Relaxed point defects in ZrMo2O8 (C2/m)

Each is one defect in a periodic cell, named by the atoms that it adds and removes. Nearby atoms may have rearranged, and its site needn't be the most stable one. Unless it was free, the lattice is the bulk crystal's, which may come from another functional.

Nb in place of one Mo atom (Mo11NbO48Zr6, charge +1), loosely relaxed in r2SCAN+rVV10:
66
Lattice="9.7102 0 -0.1795 4.8551 9.0364 -0.0897 -0.62 0 10.7455" pbc="T T T"
O 8.58 7.439 0.551
O 8.685 1.396 0.746
O 3.718 1.612 0.655
O 13.544 7.642 0.656
O 3.796 4.511 0.837
O 8.656 4.53 0.751
O 11.241 6.098 1.145
O 6.389 2.946 1.236
Mo 8.158 2.968 1.489
Nb 3.671 0.003 1.555
Mo 3.301 6.073 1.576
O 10.617 2.955 1.809
O 5.763 6.081 1.899
O 5.653 0.002 2.034
O 2.059 0 2.632
O 8.311 2.978 3.187
O 3.454 6.06 3.274
O 8.122 9.03 3.409
Mo 11.037 3.001 3.476
Mo 6.181 6.031 3.566
Mo 11.118 9.035 3.623
O 8.022 0.002 3.685
O 7.961 6.021 3.672
O 3.107 3.011 3.762
O 10.496 4.55 4.198
O 5.636 4.484 4.287
O 10.52 7.569 4.376
O 5.664 1.461 4.471
O 5.604 7.465 4.461
O 0.746 1.569 4.55
Zr 9.373 5.957 5.235
Zr 4.518 3.074 5.328
Zr 4.608 9.034 5.361
O 8.246 7.47 6.111
O 13.08 7.624 6.084
O 8.233 1.412 6.179
O 3.383 1.567 6.203
O 8.314 4.53 6.207
O 3.462 4.506 6.295
O 10.881 6.008 6.684
O 6.028 3.024 6.775
O 6.05 9.033 6.848
Mo 7.839 9.035 6.881
Mo 7.804 2.964 6.962
Mo 2.946 6.07 7.048
O 5.367 0.006 7.057
O 10.27 2.906 7.156
O 5.414 6.136 7.243
O 8.206 9.033 8.572
O 8.058 2.907 8.656
O 3.199 6.127 8.742
Mo 5.689 0 8.753
O 7.518 0.001 8.809
Mo 10.738 2.935 8.811
O 7.651 6.009 8.923
Mo 5.879 6.102 8.899
O 2.8 3.024 9.009
O 10.181 7.496 9.474
O 5.321 1.531 9.578
O 10.208 4.463 9.555
O 5.343 4.574 9.638
O 5.404 7.613 9.764
O 0.555 1.422 9.855
Zr 8.872 0.003 10.244
Zr 9.1 5.968 10.471
Zr 4.245 3.071 10.565

Nb in place of one Mo atom (Mo11NbO48Zr6, charge +3), loosely relaxed in r2SCAN+rVV10:
66
Lattice="9.7102 0 -0.1795 4.8551 9.0364 -0.0897 -0.62 0 10.7455" pbc="T T T"
O 13.492 7.444 0.52
O 8.683 4.409 0.594
O 3.807 4.484 0.7
O 8.641 7.209 0.674
O 8.558 1.403 0.793
O 11.206 5.979 1.281
O 6.291 8.985 1.347
O 6.288 3.083 1.35
Mo 8.075 2.986 1.479
Mo 3.25 5.971 1.496
O 10.762 2.983 1.76
O 5.61 0.211 1.854
O 6.098 6.308 1.889
O 4.184 0.645 1.975
Nb 7.554 7.802 1.974
O 3.738 0.086 3.245
O 8.448 3.068 3.155
O 3.858 5.922 3.169
Mo 10.94 3.035 3.449
O 7.875 0.029 3.699
Mo 6.148 0.069 3.697
Mo 5.881 6.035 3.685
O 7.752 6.453 3.718
O 3.008 3.039 3.869
O 10.414 4.637 4.127
O 10.503 7.596 4.341
O 0.712 1.477 4.398
O 5.739 4.429 4.374
O 5.675 1.516 4.541
O 5.448 7.493 4.543
Zr 9.339 6.012 5.215
Zr 9.411 0.154 5.39
Zr 4.397 3.05 5.404
O 8.198 4.564 6.049
O 3.431 4.675 6.127
O 13.017 7.701 6.089
O 8.174 1.542 6.18
O 8.282 7.536 6.179
O 3.415 1.603 6.365
O 10.767 6.059 6.716
Mo 12.554 6.138 6.807
O 1.192 0.05 6.942
O 5.896 3.109 6.909
Mo 7.67 3.09 6.932
O 10.495 3.005 7.043
Mo 2.994 0.006 7.111
O 5.581 6.197 7.073
O 5.393 0.045 7.275
O 8.168 3.14 8.562
O 3.318 6.045 8.628
Mo 5.917 6.144 8.738
O 8.114 8.963 8.706
Mo 1.078 2.949 8.901
O 7.695 6.073 8.868
Mo 10.669 9.014 8.859
O 7.581 0.037 9.013
O 2.853 2.828 9.136
O 5.479 4.524 9.472
O 10.394 4.513 9.492
O 10.265 7.439 9.592
O 5.382 7.604 9.589
O 0.43 1.469 9.666
O 5.284 1.446 9.853
Zr 9.156 5.873 10.343
Zr 4.435 3.199 10.403
Zr 9.114 0.045 10.497

Nb in place of one Mo atom (Mo11NbO48Zr6, atomic moments summing to 0.8 μB), loosely relaxed in r2SCAN+rVV10:
66
Lattice="9.7102 0 -0.1795 4.8551 9.0364 -0.0897 -0.62 0 10.7455" pbc="T T T"
Zr 4.897 9.035 -0.023
O 8.616 4.527 0.73
O 8.604 7.436 0.748
O 13.446 7.563 0.691
O 8.593 1.468 0.789
O 3.744 1.587 0.825
O 3.752 4.502 0.828
O 11.167 6.009 1.305
O 6.315 3.026 1.395
Mo 8.09 3.017 1.533
O 6.32 9.032 1.467
Mo 3.232 6.018 1.623
Nb 8.171 9.031 1.562
O 10.685 3.012 1.763
O 5.822 6.016 1.849
O 5.8 0.021 1.863
O 8.434 3.041 3.217
O 3.575 5.998 3.308
Mo 10.979 3 3.45
Mo 6.114 6.035 3.537
O 8.64 9.026 3.521
Mo 6.094 0.02 3.562
O 12.72 9.029 3.638
O 7.896 6.079 3.692
O 3.052 2.938 3.784
O 10.496 4.545 4.222
O 10.462 7.472 4.197
O 5.661 1.604 4.296
O 5.627 4.501 4.326
O 5.601 7.579 4.291
O 0.741 1.465 4.39
Zr 14.234 9.033 5.115
Zr 9.376 6.001 5.198
Zr 4.53 3.03 5.297
O 8.281 4.541 6.148
O 13.134 7.566 6.071
O 8.279 1.458 6.173
O 3.421 4.482 6.246
O 8.316 7.486 6.183
O 3.466 1.531 6.261
O 10.859 6.021 6.682
O 6.007 3.009 6.786
O 6.021 9.031 6.768
Mo 7.784 3.002 6.934
Mo 7.799 9.03 6.933
Mo 2.924 6.027 7.019
O 10.325 2.986 7.139
O 5.467 6.042 7.23
O 10.392 9.032 7.165
O 8.085 3.007 8.619
O 8.09 9.035 8.619
O 3.222 6.03 8.705
Mo 10.704 2.992 8.816
Mo 5.884 0.002 8.935
Mo 5.844 6.042 8.907
O 7.623 6.032 9.01
O 7.649 0.004 9.082
O 2.772 3.007 9.097
O 10.205 4.53 9.572
O 10.201 7.505 9.608
O 5.348 1.541 9.688
O 5.339 4.51 9.67
O 5.335 7.565 9.702
O 0.482 1.475 9.799
Zr 9.094 6.012 10.521
Zr 4.234 3.018 10.619

Nb in place of one Mo atom (Mo11NbO48Zr6, charge +2, atomic moments summing to 0.8 μB), loosely relaxed in r2SCAN+rVV10:
66
Lattice="9.7102 0 -0.1795 4.8551 9.0364 -0.0897 -0.62 0 10.7455" pbc="T T T"
O 8.577 7.486 0.501
O 3.717 1.563 0.604
O 13.555 7.634 0.648
O 8.695 1.404 0.739
O 8.665 4.54 0.741
O 3.805 4.501 0.828
O 11.236 6.096 1.137
O 6.383 2.949 1.228
Nb 3.805 0.003 1.495
Mo 8.154 2.974 1.473
Mo 3.296 6.067 1.561
O 10.65 2.938 1.819
O 5.796 6.096 1.908
O 5.694 0.002 2.022
O 2.094 0 2.692
O 8.327 2.985 3.169
O 3.469 6.054 3.257
O 8.029 9.035 3.435
Mo 11.026 3.016 3.494
Mo 6.169 6.015 3.583
Mo 11.153 9.034 3.643
O 8.045 0.002 3.709
O 7.952 6.068 3.692
O 3.098 2.964 3.781
O 10.495 4.574 4.202
O 5.633 4.461 4.292
O 5.608 7.486 4.44
O 10.507 7.583 4.372
O 5.651 1.447 4.466
O 0.75 1.548 4.53
Zr 9.365 5.946 5.267
Zr 4.51 3.083 5.359
Zr 4.622 9.033 5.411
O 8.238 7.484 6.107
O 13.07 7.623 6.083
O 8.222 1.412 6.179
O 3.376 1.553 6.199
O 8.303 4.519 6.21
O 3.452 4.515 6.299
O 10.868 6.018 6.708
O 6.015 3.013 6.799
O 6.053 9.033 6.888
Mo 7.846 9.035 6.91
Mo 7.793 2.957 6.972
O 5.355 0.004 7.063
O 10.278 2.888 7.142
Mo 2.935 6.076 7.058
O 5.422 6.153 7.228
O 8.22 9.033 8.599
O 8.073 2.904 8.661
O 3.215 6.129 8.746
Mo 5.687 0 8.757
O 7.515 0.001 8.791
Mo 10.746 2.919 8.794
O 7.661 6.025 8.909
Mo 5.887 6.119 8.88
O 2.809 3.008 8.997
O 10.228 4.464 9.532
O 10.189 7.502 9.495
O 5.328 1.527 9.597
O 5.366 4.574 9.616
O 0.562 1.418 9.849
O 5.41 7.616 9.757
Zr 8.863 0.003 10.225
Zr 9.129 5.926 10.427
Zr 4.273 3.114 10.52

Nb in place of one Mo atom (Mo23NbO96Zr12, charge -1), loosely relaxed in r2SCAN+rVV10:
132
Lattice="9.4002 6.0243 5.1933 -5.4751 3.0121 10.8353 -0.31 -12.0485 5.3728" pbc="T T T"
Zr 0.08 -0.003 0.104
O 1.427 0 1.596
O 3.797 0.001 3.489
Mo 1.287 -3.015 3.642
O 5.706 1.607 4.33
O 0.784 -7.5 4.412
O 0.783 -4.553 4.413
O 0.778 -1.475 4.408
O 0.777 1.482 4.409
Zr 4.563 3.012 5.272
Zr -0.297 -6.029 5.381
Zr -0.308 0.001 5.366
O 8.29 4.541 6.169
O -1.408 -7.493 6.336
O -1.405 -4.551 6.333
O 3.464 -4.475 6.257
O -1.407 -1.474 6.329
O 3.469 -1.535 6.252
O -1.412 1.469 6.329
O 3.467 1.542 6.253
O 6.019 -3.02 6.803
O 6.005 3.023 6.813
O 1.17 -6.013 6.877
O 1.173 0.003 6.857
Mo 7.781 3.013 6.942
Mo 2.951 -6.005 7.026
Mo 2.95 0.002 7.007
Mo -1.913 -3.013 7.098
O 5.535 0.001 7.239
O 0.66 -9.019 7.329
O 0.658 -3.007 7.319
O 0.657 3.009 7.316
O 8.116 -3.013 8.622
O 8.12 3.011 8.626
O 3.268 -6.015 8.712
O 3.267 0.002 8.693
O -1.595 -9.029 8.796
O -1.599 -3.019 8.782
O -1.605 3.01 8.779
Mo 5.846 0.002 8.927
Mo 5.83 6.026 8.922
Mo 0.978 -9.029 9.013
Mo 5.882 -6.012 8.954
Mo 0.986 -3.013 9.006
Mo 0.989 3.007 9.001
Mo -3.882 -0.005 9.096
O 7.619 0.001 9.075
O 2.768 3.008 9.145
O 7.606 6.024 9.065
O 2.753 -9.034 9.162
O -2.11 -6.021 9.242
O 2.765 -3.015 9.151
O -2.108 -0.029 9.214
O 5.339 -7.541 9.722
O 5.347 -4.472 9.712
O 5.331 -1.534 9.691
O 5.331 1.539 9.691
O 5.325 4.488 9.691
O 0.47 -7.492 9.778
O 0.468 -4.551 9.778
O 0.479 -1.492 9.77
O 0.476 1.472 9.764
O 0.479 4.542 9.767
O -4.378 1.527 9.883
Zr 4.235 -3.016 10.65
Zr -0.628 -6.019 10.739
Zr 4.227 3.011 10.654
Zr -0.656 0.015 10.751
O 7.983 -4.535 11.538
O 3.138 -7.556 11.617
O 3.137 -4.487 11.613
O 3.143 -1.54 11.613
O 3.139 1.536 11.614
O 3.141 4.482 11.619
O -1.72 -7.502 11.699
O -1.738 -4.569 11.694
O -1.729 -1.515 11.676
O -1.715 1.387 11.704
O -1.715 4.634 11.706
O 5.711 3.01 12.146
O 0.852 -6.027 12.236
O 5.7 -3.001 12.161
O 0.861 -0.019 12.236
O 0.867 6.033 12.242
O -4.006 -9.036 12.319
O -4.031 -3.025 12.307
Mo 7.477 -3.004 12.303
Mo 2.628 -6.025 12.382
Mo 2.629 -0.006 12.381
Mo 2.635 6.027 12.386
Mo -2.231 -9.039 12.466
Mo -2.258 -3.029 12.457
O 5.202 -6.02 12.608
O 5.205 0.001 12.603
Nb -2.162 3.011 12.561
O 5.194 6.033 12.603
O 0.338 -3.028 12.684
O 0.359 3.011 12.681
O -4.518 -6.042 12.79
O -4.505 -0.016 12.793
O 2.952 -6.027 14.069
O -1.926 -3.012 14.142
O 2.953 -0.009 14.067
O 2.951 6.033 14.072
Mo 5.515 0.003 14.29
Mo 0.665 -3.024 14.369
Mo 0.554 3.013 14.392
Mo -4.183 -6.029 14.474
O 2.447 -3.015 14.515
O -2.409 -6.009 14.591
O -2.414 0.006 14.626
O 2.352 3.013 14.578
O 4.994 1.54 15.049
O 4.996 4.479 15.049
O 0.166 -4.547 15.138
O 5.014 -4.485 15.06
O 5.012 -1.536 15.059
O 0.15 -1.494 15.155
O 0.234 1.408 15.164
O -4.683 -7.557 15.26
Zr 3.907 -3.01 16.018
Zr 3.868 3.016 15.997
Zr -0.957 -6.046 16.13
Zr -0.912 0.005 16.107
O 2.829 -4.484 16.984
O 2.822 -1.54 16.99
O 2.825 1.531 17.004
O 2.82 4.492 17.003
O -2.004 -4.508 17.074
Mo 2.318 -0.004 17.773
O 0.083 -3.004 18.103
O 2.165 -3.006 19.952
